Relaxed structures: amorphous Fe70B25Mo5

A learned potential made each cell by melting and quenching, and DFT then relaxed it at 0 K.

A cell of the glass, with its volume free (B24Fe68Mo5), relaxed in r2SCAN:
97
Lattice="10.0404 0 0 0 10.0404 0 0 0 10.0404" pbc="T T T"
Fe 4.85 7.194 0.025
Fe 2.603 0.737 0.12
Fe 9.229 5.013 0.099
Mo 5.165 9.757 0.122
Fe 7.813 8.704 0.228
Fe 6.014 3.983 0.303
Fe 7.273 6.321 0.406
Fe 8.663 0.797 0.52
B 4.487 1.968 0.569
Fe 3.995 4.963 0.668
B 0.611 0.654 0.84
Fe 0.269 2.772 1.037
Fe 1.631 4.984 0.95
Fe 6.504 1.669 1.078
Mo 0.301 7.092 1.218
B 6.269 7.941 1.341
B 1.583 9.079 1.289
Fe 2.734 2.875 1.357
B 3.263 9.278 1.602
Fe 3.097 7.061 1.736
Fe 7.828 3.795 1.902
B 8.593 5.787 1.981
Fe 9.685 9.27 2.155
Fe 4.972 3.243 2.359
Mo 5.732 5.825 2.369
Fe 1.803 0.9 2.472
Fe 4.329 0.85 2.5
Fe 7.864 7.562 2.587
Fe 4.809 8.408 2.629
Fe 6.92 9.738 2.582
Fe 9.258 1.48 2.698
Fe 0.114 4.637 2.725
B 1.647 6.235 2.85
Fe 3.103 4.642 3.097
Fe 7.061 1.902 3.406
B 3.144 2.451 3.403
B 6.509 3.873 3.539
Mo 1.854 8.523 3.596
Fe 9.872 6.862 3.746
Fe 1.06 2.802 3.837
B 8.745 3.277 3.772
Fe 7.913 5.33 3.932
B 0.481 0.336 3.996
Fe 3.71 6.83 4.205
Fe 8.724 9.225 4.337
Fe 6.275 7.605 4.443
Fe 4.961 2.377 4.608
Fe 5.268 4.999 4.721
Fe 2.391 0.99 4.842
Fe 1.615 5.637 4.8
B 8.225 7.17 4.826
Fe 4.472 9.533 4.814
Fe 9.211 1.672 5.125
Fe 6.642 0.523 5.317
Fe 2.888 3.447 5.396
Fe 7.317 3.359 5.445
Fe 9.777 4.267 5.362
B 2.633 9.229 5.777
B 3.436 5.532 5.967
Fe 0.474 9.452 6.011
B 8.531 0.095 6.199
B 5.788 8.725 6.204
Fe 7.358 5.738 6.326
Fe 9.817 6.72 6.274
Fe 5.077 6.797 6.329
Fe 7.722 8.283 6.405
Fe 2.184 7.411 6.547
Fe 4.033 1.342 6.588
B 6.02 2.175 6.601
Fe 1.016 2.304 6.687
Fe 4.855 4 6.823
Fe 1.771 4.798 7.067
Fe 8 1.71 7.307
Fe 4.063 8.754 7.423
B 6.968 3.568 7.479
Fe 6.015 0.148 7.608
Fe 9.061 4.548 7.615
Fe 2.027 0.069 7.687
B 0.591 8.194 7.775
Fe 3.756 6.15 8.113
Fe 8.632 9.568 8.166
Fe 6.341 7.774 8.26
Fe 2.968 2.585 8.387
B 3.986 0.584 8.526
Fe 6.284 5.293 8.467
Fe 8.732 6.993 8.533
Fe 5.553 2.272 8.686
Fe 0.993 6.325 8.714
Fe 0.333 1.401 8.845
B 4.4 4.161 8.859
Fe 0.864 3.69 9.009
B 2.653 4.695 9.096
B 7.114 0.766 9.242
Mo 8.107 2.954 9.413
Fe 2.68 8.361 9.518
Fe 0.353 9.045 9.616
B 2.711 6.368 9.886

A cell of the glass, with its volume free (B26Fe72Mo5), relaxed in r2SCAN:
103
Lattice="10.2352 0 0 0 10.2352 0 0 0 10.2352" pbc="T T T"
B 9.85 4.389 0.035
Fe 7.736 4.43 0.119
B 7.887 7.528 0.087
Fe 8.247 9.786 0.199
Fe 9.844 7.859 0.331
Fe 1.976 0.463 0.417
Fe 9.788 1.437 0.417
Fe 1.203 3.138 0.473
Fe 1.851 8.198 0.784
Fe 5.169 2.356 0.932
B 2.873 4.499 0.919
Fe 0.963 5.664 0.936
Fe 7.639 2.158 1.082
B 4.318 5.578 1.084
Fe 6.428 6.561 1.141
Fe 4.341 7.619 1.093
Fe 8.839 6.02 1.603
Fe 3.841 9.906 1.59
Fe 2.921 2.059 1.843
Fe 9.508 3.638 1.91
Fe 0.098 9.72 1.96
Mo 6.197 10.226 2.09
Fe 7.946 8.286 2.173
Fe 6.787 4.381 2.323
Fe 2.885 6.058 2.545
B 2.858 8.117 2.541
Fe 4.371 3.971 2.567
B 5.109 5.942 2.618
Fe 0.651 1.687 2.687
Fe 8.403 0.551 2.776
B 6.322 2.259 2.773
Fe 1.806 3.934 2.773
B 0.18 5.26 2.857
Mo 0.598 7.58 3.02
Fe 4.828 7.943 3.34
Fe 4.486 1.673 3.516
Fe 8.186 2.794 3.589
Fe 6.915 6.598 3.604
Fe 2.754 9.678 3.813
B 4.977 9.935 3.895
Fe 8.696 5.137 4.128
B 2.78 7.429 4.228
B 0.806 10.199 4.16
Fe 9.251 9.151 4.443
Fe 0.245 3.569 4.544
Fe 5.89 3.635 4.546
Fe 2.121 1.682 4.607
Fe 4.452 5.867 4.627
Fe 6.817 8.971 4.598
Fe 6.579 1.206 4.778
Mo 1.048 5.925 4.79
Fe 9.617 1.382 4.861
Fe 2.956 4.05 4.981
B 4.142 0.443 5.186
B 5.833 7.2 5.317
Fe 1.316 8.422 5.465
Fe 4.242 8.475 5.65
Fe 6.929 5.455 5.819
Fe 8.889 7.221 5.751
Fe 4.226 2.303 5.983
Fe 8.338 3.031 6.043
Fe 0.671 0.233 6.383
Fe 2.92 6.429 6.387
Fe 8.244 10.111 6.419
B 6.29 2.528 6.516
B 5.305 4.077 6.606
Fe 1.17 2.784 6.662
B 1.533 4.861 6.673
Fe 2.928 0.178 6.79
Fe 9.56 4.963 6.76
B 9.92 8.733 6.851
Fe 6.622 8.071 6.994
B 2.557 8.326 7.009
Mo 5.585 0.256 7.076
B 9.581 1.644 7.07
Fe 5.05 6.06 7.271
B 7.96 6.247 7.433
Fe 0.739 6.919 7.417
Fe 3.354 4.183 7.477
B 3.209 2.014 7.73
Fe 7.147 4.252 7.927
Fe 7.63 1.702 8.041
Fe 4.227 8.336 8.089
Fe 5.193 2.618 8.273
Fe 8.536 8.085 8.343
Fe 9.552 0.017 8.425
B 7.344 9.839 8.412
Fe 1.348 1.507 8.622
Fe 9.497 3.125 8.623
Fe 1.585 8.971 8.666
Fe 1.231 4.668 8.757
Fe 6.613 6.435 9.013
Fe 3.878 0.491 9.145
Fe 9.241 5.931 9.121
Mo 3.183 6.308 9.48
B 1.023 6.815 9.46
B 6.674 2.869 9.601
Fe 3.199 2.974 9.6
Fe 6.032 8.698 9.682
Fe 6.181 0.814 9.764
Fe 5.215 4.526 9.824
B 3.449 8.832 9.903
B 0.244 9.747 10.153

A cell of the glass, with its volume free (B24Fe68Mo5), relaxed in r2SCAN:
97
Lattice="10.0479 0 0 0 10.0479 0 0 0 10.0479" pbc="T T T"
B 0.035 4.343 0.142
Fe 0.72 0.91 0.262
Fe 7.913 3.879 0.418
Fe 1.298 6.075 0.457
Fe 5.239 7.327 0.521
Fe 3.427 1.234 0.858
Fe 5.651 2.778 0.966
B 3.663 3.503 1.218
B 9.492 7.243 1.209
Fe 7.398 6.277 1.37
Fe 9.635 2.696 1.477
B 1.061 4.145 1.521
B 3.265 6.875 1.487
Fe 6.698 9.062 1.599
Fe 9.294 9.516 1.589
Fe 7.579 1.576 1.942
Fe 9.569 5.37 2.013
Fe 5.165 5.193 2.123
Fe 3.976 8.965 2.107
Fe 1.704 9.977 2.218
Fe 1.983 2.459 2.316
B 6.021 7.296 2.544
Mo 1.23 7.588 2.563
Fe 5.481 0.668 2.718
Mo 2.579 5.113 2.694
Fe 7.641 4.077 2.809
Fe 8.303 7.747 3.038
B 3.332 0.817 3.086
Fe 0.06 1.07 3.283
Mo 4.317 2.887 3.307
Fe 4.167 7.079 3.546
B 8.733 2.505 3.621
Fe 0.372 3.746 3.639
Fe 8.032 0.007 3.726
B 10.028 9.102 3.69
B 0.822 5.907 3.932
Fe 6.772 2.162 4.102
Fe 6.514 6.063 4.141
B 5.977 4.12 4.152
Fe 5.931 8.629 4.181
Fe 8.868 5.808 4.322
B 2.543 3.698 4.402
Fe 1.989 9.417 4.595
Fe 2.099 1.767 4.659
Fe 4.458 0.849 4.936
Fe 4.204 5.05 4.935
Fe 2.425 6.869 5.133
Fe 0.153 7.559 5.189
Fe 8.091 3.883 5.304
Fe 9.846 2.17 5.479
Fe 6.781 0.35 5.619
Fe 1.166 4.707 5.681
Fe 7.771 7.834 5.775
Fe 4.04 8.732 5.773
Fe 9.372 9.803 5.788
B 1.15 0.703 6.139
Fe 5.917 2.944 6.12
Fe 3.529 3.108 6.207
B 7.119 5.711 6.164
Fe 5.276 6.782 6.216
B 6.016 8.719 6.587
Fe 9.137 5.843 6.817
Fe 3.017 0.823 6.929
B 9.606 3.729 6.889
B 1.045 6.654 6.909
Fe 8.054 1.863 7.052
Mo 1.86 8.705 7.234
Fe 5.325 0.74 7.418
Fe 1.451 2.65 7.397
Fe 3.087 6.236 7.376
Fe 5.052 4.672 7.534
Fe 7.612 4.352 7.745
Fe 9.433 8.064 7.762
Fe 7.507 9.559 7.912
Fe 0.198 0.619 7.981
B 2.903 4.149 7.981
Fe 6.91 6.996 8.068
Fe 4.72 8.56 8.194
Fe 1 4.915 8.272
B 4.868 6.529 8.532
B 1.366 6.993 8.631
Fe 4.03 2.549 8.831
Fe 6.463 2.556 8.758
Fe 9.417 2.948 8.835
B 3.683 0.236 8.879
B 2.216 1.186 8.905
B 9.239 9.6 9.334
Fe 9.021 5.97 9.383
B 6.299 8.693 9.442
Fe 6.161 5.13 9.614
Fe 8.068 1.122 9.758
Fe 1.857 3.179 9.905
Mo 3.571 5.272 9.877
Fe 2.942 8.344 9.933
Fe 0.605 8.355 9.94
Fe 5.517 0.429 10.03
Fe 8.086 8.129 10.007

A cell of the glass, with its volume free (B26Fe72Mo5), relaxed in r2SCAN:
103
Lattice="10.232 0 0 0 10.232 0 0 0 10.232" pbc="T T T"
Fe 5.801 7.598 0.082
Fe 5.34 10.027 0.061
B 3.524 7.423 0.426
B 5.188 1.749 0.624
Fe 7.602 0.376 0.729
B 8.414 2.285 0.682
B 3.108 4.748 0.716
Fe 8.189 8.017 0.818
Mo 1.495 8.975 0.763
Fe 10.055 6.573 0.892
Mo 0.028 1.125 0.987
B 1.342 5.179 0.978
Fe 1.741 3.169 1.054
Fe 7.354 5.441 1.064
Fe 6.704 3.014 1.446
Fe 4.864 5.698 1.429
Fe 9.403 4.024 1.528
B 9.649 9.259 1.527
B 6.408 9.001 1.679
Mo 2.729 0.757 1.909
Fe 4.248 3.088 1.909
Fe 2.2 6.862 1.912
Fe 4.304 8.645 1.851
Fe 5.672 0.684 2.387
B 8.8 6.108 2.492
Mo 6.812 7.102 2.838
Fe 8.052 9.663 2.839
Fe 8.402 1.899 2.941
Fe 2.797 4.781 2.893
Fe 0.687 2.513 3.124
Fe 0.396 5.268 3.107
Fe 10.032 7.837 3.112
B 2.695 2.706 3.243
Fe 0.247 0.028 3.251
Fe 7.76 4.403 3.28
B 4.128 1.67 3.465
Fe 2.316 8.813 3.519
Fe 4.115 7.011 3.557
B 3.99 10.08 3.578
Fe 5.316 4.958 3.742
Fe 6.069 2.63 3.788
Fe 5.813 8.99 4.02
Fe 2.345 1.078 4.587
Fe 1.713 6.694 4.584
Fe 8.734 6.164 4.668
Fe 9.448 3.763 4.839
B 3.406 5.403 4.807
B 7.75 2.7 4.875
Fe 4.011 3.242 4.919
Fe 1.75 3.908 4.861
Fe 8.283 8.552 4.892
Fe 5.119 0.754 5.003
Fe 7.579 0.647 5.073
Fe 10.069 1.488 5.264
Fe 6.191 6.845 5.347
Fe 0.844 9.35 5.383
B 0.307 5.337 5.489
Fe 6.981 4.534 5.625
Fe 3.862 7.282 5.874
Fe 3.418 9.597 5.921
Fe 10.16 7.289 6.147
B 3.907 1.603 6.267
Fe 6.027 2.366 6.425
Fe 6.352 9.161 6.495
Fe 4.413 5.009 6.598
B 2.712 3.561 6.759
Fe 8.307 2.47 6.886
Fe 0.619 3.507 6.872
Fe 1.985 5.584 6.863
Fe 9.132 9.896 6.932
Fe 2.003 1.451 6.972
Fe 7.96 7.328 7.002
Fe 9.03 5.078 7.183
B 7.226 0.723 7.379
B 10.163 1.551 7.419
Fe 1.789 8.149 7.364
B 3.436 6.798 7.749
Fe 4.842 0.369 7.754
Fe 4.252 2.885 7.834
Fe 6.32 4.457 7.906
B 0.44 6.388 7.903
Fe 5.685 6.934 7.873
B 2.692 9.985 7.967
B 9.506 3.197 8.346
B 5.574 8.849 8.566
Fe 0.75 10.119 8.681
Fe 9.796 7.918 8.847
Fe 7.528 9.17 8.791
Fe 2.503 4.085 8.919
Fe 3.672 8.515 8.94
Fe 8.779 1.249 8.976
Fe 6.367 1.871 8.996
Fe 1.047 2.269 9.014
Fe 7.937 6.362 9.16
Fe 0.131 4.904 9.322
Fe 4.078 5.865 9.363
Fe 1.846 6.691 9.448
Fe 7.85 3.821 9.503
Mo 3.223 1.219 9.661
B 6.07 5.571 9.676
B 9.734 2.972 10.042
Fe 4.993 3.726 10.005
B 9.381 9.617 10.03
